Relaxed surfaces of InBiPb2 (P4/mmm)

Miller indices refer to the conventional cell with roughly a = 4.9 Å, c = 5.0 Å. A slab's termination, or an adsorbate's site, needn't be the most stable one. Unless it was free, the lattice is the bulk crystal's, which may come from another functional.

A (111) slab (6 Bi, 6 In and 12 Pb atoms), relaxed in r2SCAN+rVV10:
24
Lattice="6.9549 0 0 3.4518 6.0379 0 0 0 28.6738" pbc="T T F"
In 3.437 1.994 7.158
Pb 6.978 2.047 7.347
Pb 5.24 5.042 7.347
Bi 8.878 5.151 7.264
Pb 5.135 0.898 9.997
Bi 1.743 1.012 9.95
Pb 3.328 4.013 9.997
In 6.835 3.966 10.138
Bi 5.187 3.009 12.925
Pb 8.672 3.011 12.935
Pb 6.918 6.034 12.935
In 10.381 6.023 12.897
Pb 6.838 1.947 15.739
Pb 5.084 4.97 15.739
Bi 8.569 4.972 15.749
In 3.375 1.958 15.777
In 6.921 4.015 18.535
Bi 1.606 0.932 18.723
Pb 5.169 1.045 18.676
Pb 3.473 3.968 18.676
Pb 8.515 2.939 21.327
Pb 6.777 5.934 21.327
Bi 4.877 2.83 21.409
In 10.318 5.987 21.516

A (100) slab (3 Bi, 3 In and 6 Pb atoms), relaxed in r2SCAN+rVV10 with the first 4 atoms held:
12
Lattice="4.8997 0 0 0 4.936 0 0 0 26.8" pbc="T T F"
Pb 2.45 0 12.166
Bi 0 2.468 12.166
In 0 0 14.634
Pb 2.45 2.468 14.634
Pb 2.45 0 7.277
Bi 0 2.468 7.377
Pb 2.45 2.468 9.585
In 0 0 9.665
Pb 2.45 0 17.095
Bi 0 2.468 17.308
Pb 2.45 2.468 19.486
In 0 0 19.606

A (221) slab (14 Bi, 14 In and 28 Pb atoms), relaxed in r2SCAN+rVV10:
56
Lattice="6.9805 0 0 0 20.8047 0 0 0 25.9678" pbc="T T F"
In 0 0.096 7.339
Bi 3.49 0.077 7.515
Pb 1.742 18.103 8.046
Pb 5.238 18.103 8.046
Pb 1.634 7.492 8.399
Pb 5.346 7.492 8.399
In 3.49 15.066 8.76
Bi 0 15.142 8.932
In 0 4.716 9.061
Bi 3.49 4.868 9.065
Pb 1.704 1.96 9.588
Pb 5.276 1.96 9.588
Pb 1.775 12.227 9.554
Pb 5.205 12.227 9.554
Bi 3.49 9.363 10.401
Bi 0 19.714 10.415
In 3.49 19.853 10.467
In 0 9.481 10.559
Pb 1.78 16.843 11.162
Pb 5.201 16.843 11.162
Pb 1.82 6.513 11.574
Pb 5.16 6.513 11.574
In 0 13.838 11.917
Bi 3.49 13.771 11.867
Bi 0 3.612 12.124
In 3.49 3.497 12.228
Pb 1.745 0.551 12.984
Pb 5.235 0.551 12.984
Pb 1.745 10.954 12.984
Pb 5.235 10.954 12.984
In 0 18.41 13.739
Bi 3.49 18.296 13.843
Bi 0 8.136 14.101
In 3.49 8.069 14.051
Pb 1.67 15.394 14.394
Pb 5.311 15.394 14.394
Pb 1.711 5.064 14.805
Pb 5.27 5.064 14.805
In 3.49 12.427 15.409
In 0 2.055 15.5
Bi 3.49 2.193 15.553
Bi 0 12.544 15.567
Pb 1.715 9.68 16.413
Pb 5.265 9.68 16.413
Pb 1.786 19.948 16.38
Pb 5.195 19.948 16.38
Bi 0 17.039 16.903
In 3.49 17.191 16.907
Bi 3.49 6.765 17.036
In 0 6.841 17.208
Pb 1.856 14.415 17.569
Pb 5.124 14.415 17.569
Pb 1.748 3.805 17.922
Pb 5.232 3.805 17.922
Bi 0 1.025 18.453
In 3.49 1.006 18.629

A (110) slab (4 Bi, 4 In and 8 Pb atoms), relaxed in r2SCAN+rVV10 with the first 8 atoms held:
16
Lattice="4.8997 0 0 0 6.9805 0 0 0 26.6759" pbc="T T F"
Bi 0 0 10.72
In 0 3.49 10.72
Pb 2.45 1.745 12.465
Pb 2.45 5.235 12.465
In 0 0 14.211
Bi 0 3.49 14.211
Pb 2.45 1.745 15.956
Pb 2.45 5.235 15.956
In 0 0 7.425
Bi 0 3.49 7.567
Pb 2.45 1.702 8.908
Pb 2.45 5.279 8.908
In 0 3.49 17.693
Bi 0 0 17.852
Pb 2.45 1.826 19.202
Pb 2.45 5.154 19.202

A (211) slab (14 Bi, 14 In and 28 Pb atoms), relaxed in r2SCAN+rVV10:
56
Lattice="6.9549 0 0 0.1027 17.0566 0 0 0 28.5483" pbc="T T F"
Bi 5.334 16.9 7.599
Pb 2.047 17.028 7.565
In 0.088 2.722 8.215
Pb 3.722 2.812 8.256
In 7.014 11.26 8.376
Pb 3.526 11.071 8.477
Pb 5.373 14.055 9.127
Bi 1.875 13.976 9.161
Bi 1.811 5.391 9.354
Pb 5.39 5.616 9.418
In 3.41 8.309 10.128
Pb 6.927 8.507 10.248
In 3.603 0.025 10.293
Pb 0.222 16.899 10.264
Pb 1.817 2.727 11.238
Bi 5.265 2.724 11.161
Bi 5.256 11.31 11.197
Pb 1.798 11.37 11.288
Pb 3.552 14.376 11.974
Pb 3.496 5.644 12.198
In 0.053 5.682 12.216
In 6.98 14.19 12.255
Bi 1.765 8.515 13.052
Pb 5.156 8.626 13.237
Pb 5.256 17.038 13.362
Bi 1.664 16.954 13.451
In 3.452 2.878 14.274
Pb 6.929 2.878 14.274
In 3.503 11.406 14.274
Pb 6.981 11.406 14.274
Bi 5.343 5.858 15.097
Pb 1.75 5.774 15.186
Pb 1.851 14.187 15.311
Bi 5.241 14.298 15.496
In 6.85 0.073 16.332
In 6.981 8.623 16.293
Pb 3.408 0.112 16.351
Pb 3.454 8.436 16.574
Pb 5.087 3.029 17.31
Pb 5.209 11.442 17.261
Bi 1.638 3.032 17.387
Bi 1.75 11.502 17.351
In 3.301 5.731 18.256
Pb 6.785 5.913 18.284
Pb 7.034 14.305 18.3
In 3.596 14.503 18.42
Pb 1.514 0.139 19.13
Bi 5.092 0.365 19.194
Pb 1.634 8.757 19.421
Bi 5.131 8.837 19.387
Pb 3.48 11.742 20.072
In 6.947 11.553 20.172
Pb 3.181 2.944 20.292
In 6.816 3.034 20.334
Bi 1.672 5.912 20.949
Pb 4.959 5.785 20.983

A (212) slab (14 Bi, 14 In and 28 Pb atoms), relaxed in r2SCAN+rVV10:
56
Lattice="6.9549 0 0 -0.0514 20.933 0 0 0 25.9394" pbc="T T F"
Pb 5.007 1.796 7.498
Bi 1.696 1.948 7.587
In 3.446 19.916 7.914
Pb -0.037 20.101 7.979
Bi 5.182 17.032 8.532
Pb 3.316 14.366 8.641
In 0.059 14.342 8.731
Pb 1.673 17.335 8.819
Pb 3.592 9.278 9.005
In 6.852 9.379 8.962
Bi 1.573 6.639 9.078
Pb 5.162 6.303 9.21
In 3.413 3.572 9.735
Pb 6.887 3.537 9.768
Bi 1.713 11.63 10.345
Pb 5.174 12.133 10.251
Pb 1.774 0.494 10.452
Bi 5.286 0.576 10.457
Pb 3.805 18.547 11.158
Pb 5.138 15.348 11.311
In 0.128 18.353 11.466
Bi 1.804 15.314 11.589
Pb 1.649 8.593 11.672
In 5.154 8.654 11.72
Pb 1.82 5.233 12.05
Bi 5.199 5.598 12.288
In 0.051 2.345 12.97
Pb 3.529 2.345 12.97
Pb 0.026 12.812 12.97
In 3.503 12.812 12.97
Bi 1.807 20.025 13.652
Pb 5.186 20.39 13.889
In 1.852 16.969 14.219
Pb 5.358 17.03 14.268
Bi 5.202 10.309 14.351
In 6.878 7.27 14.473
Pb 1.868 10.275 14.628
Pb 3.202 7.076 14.781
Bi 1.772 4.114 15.482
Pb 5.283 4.196 15.488
Bi 5.294 13.993 15.595
Pb 1.832 13.49 15.688
In 3.645 1.118 16.204
Pb 0.171 1.153 16.172
Pb 1.844 19.32 16.729
Pb 3.414 16.345 16.934
Bi 5.433 18.984 16.861
In 0.154 16.244 16.977
Pb 5.333 8.288 17.12
In -0.007 11.281 17.208
Pb 3.69 11.257 17.298
Bi 1.824 8.591 17.407
Pb 0.088 5.522 17.961
In 3.56 5.707 18.026
Bi 5.362 2.742 18.353
Pb 2.051 2.894 18.442

A (101) slab (10 Bi, 10 In and 20 Pb atoms), relaxed in r2SCAN+rVV10:
40
Lattice="6.9549 0 0 0 9.872 0 0 0 31.8468" pbc="T T F"
Pb 2.273 7.404 7.514
Bi 5.546 7.404 7.477
In 3.615 0.05 8.948
In 3.615 4.886 8.948
Pb 0.06 5.019 9.08
Pb 0.06 9.789 9.08
Pb 5.283 2.468 10.538
Bi 2.038 2.468 10.743
Bi 1.842 7.404 10.662
Pb 5.252 7.404 10.699
In 6.919 0.026 12.428
In 6.919 4.91 12.428
Pb 3.354 4.95 12.464
Pb 3.354 9.858 12.464
Bi 5.282 2.468 14.066
Bi 5.381 7.404 14.113
Pb 1.755 2.468 14.196
Pb 1.772 7.404 14.337
In 3.4 0 15.923
Pb 6.878 0 15.923
In 3.4 4.936 15.923
Pb 6.878 4.936 15.923
Pb 5.029 2.468 17.51
Bi 1.42 2.468 17.733
Pb 5.046 7.404 17.65
Bi 1.519 7.404 17.781
Pb 3.447 0.014 19.382
Pb 3.447 4.922 19.382
In 6.837 4.962 19.419
In 6.837 9.846 19.419
Pb 1.549 2.468 21.147
Bi 4.763 7.404 21.104
Bi 4.959 2.468 21.185
Pb 1.518 7.404 21.309
Pb 6.741 0.083 22.767
Pb 6.741 4.853 22.767
In 3.186 4.986 22.899
In 3.186 9.822 22.899
Pb 4.528 2.468 24.333
Bi 1.255 2.468 24.37

A (112) slab (14 Bi, 14 In and 28 Pb atoms), relaxed in r2SCAN+rVV10:
56
Lattice="6.9805 0 0 0 17.0569 0 0 0 28.4963" pbc="T T F"
In 0 16.973 7.379
Bi 3.49 16.847 7.64
Pb 1.818 2.789 8.279
Pb 5.162 2.789 8.279
Pb 1.721 11.459 8.564
Pb 5.26 11.459 8.564
In 3.49 14.167 9.126
In 3.49 5.612 9.167
Bi 0 14.197 9.228
Bi 0 5.451 9.333
Pb 1.792 8.363 10.235
Pb 5.189 8.363 10.235
Pb 1.729 0.079 10.303
Pb 5.251 0.079 10.303
Bi 3.49 2.854 11.128
Bi 3.49 11.236 11.221
In 0 2.848 11.257
In 0 11.336 11.333
Pb 1.788 14.202 12.056
Pb 5.193 14.202 12.056
Pb 1.741 5.665 12.173
Pb 5.239 5.665 12.173
Bi 0 8.523 13.048
In 3.49 8.528 13.3
Bi 0 16.83 13.428
In 3.49 16.953 13.352
Pb 1.745 2.794 14.248
Pb 5.235 2.794 14.248
Pb 1.745 11.322 14.248
Pb 5.235 11.322 14.248
In 0 5.692 15.144
Bi 3.49 5.815 15.069
In 0 14.117 15.197
Bi 3.49 14.122 15.449
Pb 1.749 16.98 16.323
Pb 5.232 16.98 16.323
Pb 1.703 8.443 16.44
Pb 5.278 8.443 16.44
In 3.49 2.74 17.24
In 3.49 11.309 17.163
Bi 0 11.409 17.275
Bi 0 2.734 17.369
Pb 1.761 5.509 18.193
Pb 5.219 5.509 18.193
Pb 1.698 14.282 18.261
Pb 5.282 14.282 18.261
Bi 3.49 0.137 19.163
Bi 3.49 8.448 19.269
In 0 17.032 19.329
In 0 8.478 19.37
Pb 1.77 11.186 19.933
Pb 5.211 11.186 19.933
Pb 1.672 2.799 20.217
Pb 5.308 2.799 20.217
Bi 0 5.798 20.857
In 3.49 5.672 21.117

A (311) slab (7 Bi, 7 In and 14 Pb atoms), relaxed in r2SCAN+rVV10:
28
Lattice="6.9549 0 0 -3.4004 11.5409 0 0 0 23.3835" pbc="T T F"
Pb 5.24 2.45 7.45
In 0.011 8.402 7.419
Bi 1.856 2.74 7.513
Pb 3.673 8.237 7.454
Pb -0.107 5.289 8.585
Bi 1.842 10.867 8.625
Pb -1.691 11.048 8.639
In 3.479 5.199 8.667
In 0.064 2.122 10.193
Pb 3.49 2.058 10.179
Pb 1.81 7.753 10.221
Bi -1.705 7.944 10.213
Bi 1.752 4.738 11.692
Pb 5.229 4.738 11.692
In 0.051 10.509 11.692
Pb 3.529 10.509 11.692
Bi 5.208 1.533 13.171
Pb 1.693 1.723 13.163
Pb 0.013 7.418 13.205
In 3.439 7.354 13.191
In 0.024 4.278 14.716
Pb 1.794 9.97 14.745
Pb 3.61 4.188 14.798
Bi -1.739 10.15 14.758
Pb -0.17 1.239 15.929
Bi 1.647 6.737 15.87
Pb -1.737 7.027 15.934
In 3.492 1.075 15.965
